Relaxed structures: Fm-3m SrS(100) on I-42m Cu2HgSiTe4(001)

2 cells of SrS(100) on 1 of Cu2HgSiTe4(001), with [010] along [100]; the film is strained by +1.6% and +1.6% in the plane and −0.3% along its normal. The learned potential PET-MAD placed the film on the substrate, for up to three pairs of terminations. DFT then relaxed up to 6 Å on each side of the interface, with the rest of the substrate held and the rest of the film rigid, and the same atoms of each slab alone.

The interface (8 Cu, 4 Hg, 12 S, 4 Si, 12 Sr and 16 Te atoms), relaxed in r2SCAN+rVV10:
56
Lattice="6.1213 0 0 0 6.1213 0 0 0 53.76" pbc="T T F"
Cu 3.059 0.046 7.313
Te 4.968 1.529 7.341
Te 1.196 4.625 7.341
Hg 3.053 3.045 8.839
Si 6.12 6.12 9.004
Te 1.426 1.411 10.565
Te 4.687 4.707 10.557
Cu 3.061 0 11.91
Cu 0 3.061 11.91
Te 4.463 1.659 13.261
Te 1.659 4.463 13.261
Hg 0 0 14.858
Si 3.061 3.061 14.858
Te 1.659 1.659 16.456
Te 4.463 4.463 16.456
Cu 3.061 0 17.807
Cu 0 3.061 17.807
Te 4.719 1.402 19.157
Te 1.402 4.719 19.157
Si 0 0 20.755
Hg 3.061 3.061 20.755
Te 1.402 1.402 22.353
Te 4.719 4.719 22.353
Cu 3.061 0 23.703
Cu 0 3.061 23.703
Te 1.655 4.465 25.038
Te 4.463 1.656 25.052
Si 3.019 3.037 26.643
Hg 6.065 6.059 26.644
Te 1.747 1.527 28.229
Te 4.397 4.445 28.225
Cu 5.84 2.636 29.305
Sr 2.286 2.204 31.508
S 5.343 2.177 31.453
Sr 5.294 5.26 31.503
S 2.211 5.253 31.557
S 2.265 2.194 34.479
Sr 5.327 2.197 34.489
Sr 2.245 5.256 34.475
S 5.302 5.256 34.467
Sr 2.252 2.194 37.471
S 5.313 2.194 37.471
S 2.252 5.255 37.471
Sr 5.313 5.255 37.471
S 2.252 2.194 40.474
Sr 5.313 2.194 40.474
Sr 2.252 5.255 40.474
S 5.313 5.255 40.474
Sr 2.258 2.198 43.481
S 5.316 2.197 43.467
S 2.255 5.257 43.467
Sr 5.319 5.258 43.481
Sr 5.315 2.195 46.403
Sr 2.254 5.255 46.403
S 2.254 2.196 46.451
S 5.315 5.256 46.451

The strained slab of Fm-3m SrS(100) alone (12 S and 12 Sr atoms), relaxed in r2SCAN+rVV10:
24
Lattice="6.1213 0 0 0 6.1213 0 0 0 28" pbc="T T F"
S 5.309 2.191 6.518
S 2.247 5.252 6.52
Sr 2.252 2.191 6.569
Sr 5.306 5.251 6.569
S 2.247 2.191 9.51
Sr 5.307 2.189 9.492
Sr 2.245 5.251 9.492
S 5.307 5.253 9.51
Sr 2.246 2.191 12.502
S 5.307 2.191 12.502
S 2.246 5.251 12.502
Sr 5.307 5.251 12.502
S 2.246 2.191 15.505
Sr 5.307 2.191 15.505
Sr 2.246 5.251 15.505
S 5.307 5.251 15.505
Sr 2.252 2.194 18.512
S 5.309 2.193 18.498
S 2.248 5.254 18.498
Sr 5.313 5.255 18.512
Sr 5.309 2.191 21.434
Sr 2.248 5.252 21.434
S 2.248 2.192 21.482
S 5.309 5.253 21.482
